Relaxed surfaces of Gd2Mn2O7 (Fd-3m)

Miller indices refer to the conventional cell with roughly a = 10.0 Å. A slab's termination, or an adsorbate's site, needn't be the most stable one. Unless it was free, the lattice is the bulk crystal's, which may come from another functional.

A (111) slab (8 Gd, 8 Mn and 28 O atoms, net moment 80 μB), relaxed in r2SCAN with the first 18 atoms held:
44
Lattice="7.0633 0 0 -3.5317 6.117 0 0 0 25.4726" pbc="T T F"
Gd 1.766 1.02 11.01
Mn 5.297 1.02 11.01
Gd 0 4.078 11.01
Gd 3.532 4.078 11.01
O 1.766 3.059 11.731
O 3.88 0.201 12.015
O 6.715 0.201 12.015
O 5.297 2.656 12.015
O 1.766 0.617 13.457
O -0.348 4.279 13.457
O 3.88 4.279 13.457
Mn 0 0 13.894
Mn 3.532 0 13.894
Mn -1.766 3.059 13.894
Gd 1.766 3.059 13.894
O -0.348 1.838 14.33
O 3.88 1.838 14.33
O 1.766 5.5 14.33
O 3.908 0.217 7.677
O 6.687 0.217 7.677
O 5.297 2.624 7.677
Gd -1.766 5.098 7.917
Mn -0.067 2 8.203
Mn 3.599 2 8.203
Mn 1.766 5.175 8.203
O 1.766 1.417 8.372
O 0.344 3.879 8.372
O 3.188 3.879 8.372
O -0.318 1.855 10.035
O 3.85 1.855 10.035
O 1.766 5.465 10.035
O -1.766 5.098 10.062
O -1.766 3.427 15.701
O -3.213 5.933 15.701
O -0.319 5.933 15.701
O 1.766 3.059 16.071
Gd -0.057 2.006 16.74
Gd 3.589 2.006 16.74
Gd 1.766 5.164 16.74
Mn -1.766 5.098 16.897
O 1.766 0.589 17.634
O 5.297 1.02 17.625
O -0.372 4.293 17.634
O 3.904 4.293 17.634

A (211) slab (24 Gd, 24 Mn and 84 O atoms, net moment 240 μB), relaxed in r2SCAN:
132
Lattice="7.0633 0 0 0 17.3016 0 0 0 27.614" pbc="T T F"
O 3.109 14.486 7.523
O 0.442 14.946 7.511
Gd 3.985 9.153 8.021
O 0.425 11.233 8.099
O 3.064 11.112 8.156
O 2.26 7.975 8.408
O 1.775 3.741 8.507
Gd 5.134 14.101 8.523
Mn 0.304 16.456 8.45
O 5.678 16.481 8.498
O 5.298 3.936 8.554
Mn 1.815 14.189 8.617
Gd 1.796 5.878 8.911
Mn 5.274 5.677 9.158
O 5.222 7.561 9.171
O 5.243 11.968 9.244
O 0.477 0.727 9.399
O 3.2 0.59 9.61
Gd 3.484 2.926 9.637
O 0.331 13.374 9.574
Gd 0.037 3.024 9.693
Mn 7.023 11.525 9.712
O 1.353 15.682 9.746
Mn 3.476 11.553 9.83
O 3.091 13.435 9.772
O 3.646 5.36 9.943
O 6.946 5.447 9.899
O 6.613 9.681 9.999
O 3.856 9.689 10.114
Gd 1.579 8.781 10.51
O 1.704 11.127 10.452
O 5.223 15.018 10.574
Mn 1.811 0.201 10.725
O 5.311 2.156 10.709
Gd 5.111 17.273 10.718
Mn 5.311 8.633 10.819
O 1.767 1.959 11.167
O 1.765 6.315 11.242
O 3.926 7.615 11.624
O 6.713 7.656 11.574
O 6.663 11.988 11.63
O 3.864 11.964 11.694
Gd 7.029 14.401 11.668
Mn 0.036 5.81 11.824
Mn 3.505 5.807 11.827
Gd 3.656 14.314 11.923
O 3.089 16.777 11.941
O 0.314 16.879 11.909
O 0.371 3.93 11.963
O 3.165 3.897 11.977
O 5.295 5.298 12.299
O 5.31 9.649 12.444
O 1.739 9.332 12.667
Mn 1.77 2.9 12.792
Gd 5.233 2.854 12.765
Gd 1.715 11.522 12.794
Mn 5.305 11.524 12.797
O 1.729 13.739 12.754
O 5.24 0.407 13.168
O 5.332 13.423 13.208
O 0.321 1.882 13.557
O 3.154 1.857 13.612
O 0.311 6.221 13.593
O 3.211 6.208 13.609
Mn 7.019 0.007 13.748
Gd 3.533 8.653 13.755
Gd 0.001 8.648 13.859
Mn 3.488 17.295 13.866
O 3.843 11.081 14.021
O 6.743 11.093 14.005
O 6.686 15.445 14.002
O 3.852 15.42 14.057
O 1.8 3.878 14.406
O 1.709 16.895 14.446
Mn 1.774 5.778 14.817
Gd 5.247 5.779 14.82
Gd 1.702 14.447 14.85
Mn 5.302 14.402 14.822
O 5.261 3.563 14.86
O 5.271 7.97 14.947
O 1.778 7.653 15.17
O 1.763 12.004 15.315
O 6.697 13.405 15.637
O 3.845 0.422 15.705
O 6.621 0.525 15.673
Gd 0.124 2.988 15.691
O 3.903 13.371 15.651
Mn 3.568 11.491 15.79
Mn 7.037 11.495 15.787
Gd 3.497 2.9 15.946
O 0.332 5.337 15.92
O 3.131 5.313 15.984
O 3.181 9.646 16.041
O 0.395 9.687 15.991
O 5.297 10.987 16.372
O 5.299 15.343 16.447
Mn 1.779 8.669 16.795
Gd 1.579 0.028 16.896
O 1.78 15.146 16.905
Mn 5.343 17.1 16.889
O 1.691 2.283 17.04
Gd 5.11 8.521 17.104
O 5.236 6.174 17.162
O 0.325 7.613 17.5
O 3.082 7.621 17.615
O 0.114 11.941 17.671
O 3.415 11.854 17.715
O 6.622 3.867 17.842
Mn 7.008 5.748 17.784
O 4.885 1.619 17.868
Mn 3.491 5.777 17.902
Gd 3.569 14.278 17.921
O 3.863 3.927 18.04
Gd 7.015 14.376 17.977
O 6.732 16.712 18.004
O 4.009 16.575 18.215
O 1.712 5.334 18.37
O 1.69 9.741 18.443
Mn 1.742 11.625 18.456
Gd 5.327 11.424 18.703
Mn 5.346 3.113 18.997
O 2.147 0.821 19.116
Gd 1.602 3.201 19.091
O 1.766 13.365 19.06
O 5.306 13.56 19.107
Mn 3.836 0.846 19.164
O 5.792 9.326 19.207
O 3.957 6.068 19.515
O 6.596 6.19 19.458
Gd 0.454 8.149 19.593
O 3.974 2.355 20.103
O 6.64 2.816 20.091

A (110) slab (12 Gd, 12 Mn and 42 O atoms, net moment 120 μB), relaxed in r2SCAN with the first 22 atoms held:
66
Lattice="7.0633 0 0 0 9.9891 0 0 0 24.5576" pbc="T T F"
O 0.348 3.746 11.222
O 3.183 3.746 11.222
O 3.88 6.243 11.222
O 6.715 6.243 11.222
Mn 1.766 2.497 11.57
Gd 5.297 2.497 11.57
Gd 1.766 7.492 11.57
Mn 5.297 7.492 11.57
O 0.348 1.249 11.918
O 3.183 1.249 11.918
O 3.88 8.74 11.918
O 6.715 8.74 11.918
Mn 0 0 13.336
Mn 3.532 0 13.336
O 5.297 0.756 13.336
O 1.766 3.253 13.336
O 5.297 3.746 13.336
Gd 0 4.995 13.336
Gd 3.532 4.995 13.336
O 1.766 6.243 13.336
O 5.297 6.736 13.336
O 1.766 9.233 13.336
O 0.34 1.464 7.7
O 3.192 1.464 7.7
O 3.871 8.525 7.7
O 6.724 8.525 7.7
Gd 5.297 2.843 8.04
Gd 1.766 7.146 8.04
Mn 1.766 2.442 8.235
Mn 5.297 7.547 8.235
O 0.4 3.783 8.443
O 3.132 3.783 8.443
O 3.932 6.206 8.443
O 6.663 6.206 8.443
Gd 0 0 9.477
Gd 3.532 0 9.477
O 5.297 1.376 9.621
O 1.766 8.613 9.621
O 1.766 1.64 9.835
O 5.297 4.235 9.821
Mn 0 4.995 9.789
Mn 3.532 4.995 9.789
O 1.766 5.754 9.821
O 5.297 8.349 9.835
O 0.323 1.234 14.759
O 3.209 1.234 14.759
O 3.855 8.755 14.759
O 6.74 8.755 14.759
Mn 1.766 2.372 15.143
Mn 5.297 7.617 15.143
Gd 5.297 2.436 15.185
Gd 1.766 7.553 15.185
O 0.288 3.674 15.462
O 3.244 3.674 15.462
O 3.82 6.315 15.462
O 6.775 6.315 15.462
Mn 0 4.995 16.636
Mn 3.532 4.995 16.636
Gd 0 0 16.747
Gd 3.532 0 16.747
O 1.766 1.629 16.805
O 5.297 8.36 16.805
O 5.297 1.285 17.019
O 5.297 4.59 17.012
O 1.766 5.399 17.012
O 1.766 8.704 17.019

A (331) slab (20 Gd, 20 Mn and 70 O atoms, net moment 200 μB), relaxed in r2SCAN with the first 43 atoms held:
110
Lattice="7.0633 0 0 3.5317 15.3942 0 0 0 27.2904" pbc="T T F"
Mn 3.532 5.672 11.527
Mn 7.063 5.672 11.527
Gd 5.297 13.369 11.527
Mn 8.829 13.369 11.527
O 5.297 4.936 11.7
O 3.183 12.233 12.153
O 7.412 12.233 12.153
O 1.766 2.505 12.273
O 5.297 2.026 12.386
O 3.88 7.212 12.62
O 6.715 7.212 12.62
Gd 3.532 0.81 12.673
Gd 7.063 0.81 12.673
Mn 5.297 8.507 12.673
Gd 8.829 8.507 12.673
O 3.88 9.803 12.725
O 6.715 9.803 12.725
O 5.297 14.989 12.959
O 8.829 14.51 13.072
O 3.183 4.781 13.193
O 7.412 4.781 13.193
O 5.297 12.079 13.645
Mn 1.766 3.646 13.819
Gd 5.297 3.646 13.819
Mn 3.532 11.343 13.819
Mn 7.063 11.343 13.819
O 8.829 10.607 13.992
O 3.183 2.511 14.444
O 7.412 2.511 14.444
O 5.297 8.177 14.565
O 1.766 7.697 14.678
O 3.183 12.884 14.912
O 7.412 12.884 14.912
O 3.88 0.08 15.017
O 6.715 0.08 15.017
Gd 3.532 6.482 14.964
Gd 7.063 6.482 14.964
Gd 5.297 14.179 14.964
Mn 8.829 14.179 14.964
O 5.297 5.266 15.251
O 1.766 4.787 15.364
O 3.88 10.453 15.485
O 6.715 10.453 15.485
O 1.766 6.161 7.65
O 5.297 6.571 7.824
Gd 3.551 5.032 8.229
Gd 7.044 5.032 8.229
O 5.297 3.668 8.255
O 1.766 3.347 8.539
O 3.857 8.844 8.752
O 6.738 8.844 8.752
O 5.297 0.388 8.997
Gd 8.829 7.735 9.171
Mn 5.297 7.795 9.186
O 5.297 15.042 9.153
Mn 3.529 0.096 9.449
Mn 7.066 0.096 9.449
O 3.851 6.558 9.92
O 6.744 6.558 9.92
O 5.297 11.856 9.999
O 8.829 12.262 10.069
O 3.245 1.63 10.292
O 7.35 1.63 10.292
Gd 5.297 2.916 10.26
Mn 1.766 2.989 10.284
O 3.21 4.15 10.446
O 7.385 4.15 10.446
Gd 3.581 10.572 10.366
Gd 7.014 10.572 10.366
O 8.829 9.355 10.675
O 5.297 8.877 10.858
O 7.337 14.518 10.927
O 10.322 14.518 10.927
O 1.766 6.398 11.364
O 5.297 2.406 15.94
Mn 5.297 9.388 16.013
Gd 8.829 9.494 16.025
Mn 3.545 1.635 16.111
Mn 7.05 1.635 16.111
O 1.766 0.912 16.28
O 3.836 8.207 16.665
O 6.759 8.207 16.665
O 8.829 13.759 16.874
Mn 1.766 4.397 17.073
O 5.297 13.53 17.138
O 3.142 3.206 17.162
O 7.453 3.206 17.162
Gd 5.297 4.345 17.31
O 3.191 5.678 17.363
O 7.404 5.678 17.363
O 5.297 10.511 17.618
O 3.921 0.793 17.707
O 6.674 0.793 17.707
Gd 3.534 12.285 17.728
Gd 7.061 12.285 17.728
O 8.829 10.853 17.768
Mn 3.614 7.333 18.2
Mn 6.981 7.333 18.2
Mn 8.829 14.96 18.209
O 8.829 7.874 18.33
Gd 5.297 15.332 18.336
O 5.297 6.561 18.365
O 7.389 14.097 19.003
O 10.269 14.097 19.003
Mn 5.297 10.006 19.35
O 3.918 8.619 19.416
O 6.677 8.619 19.416
Gd 8.829 9.761 19.613
O 3.861 11.082 19.686
O 6.734 11.082 19.686
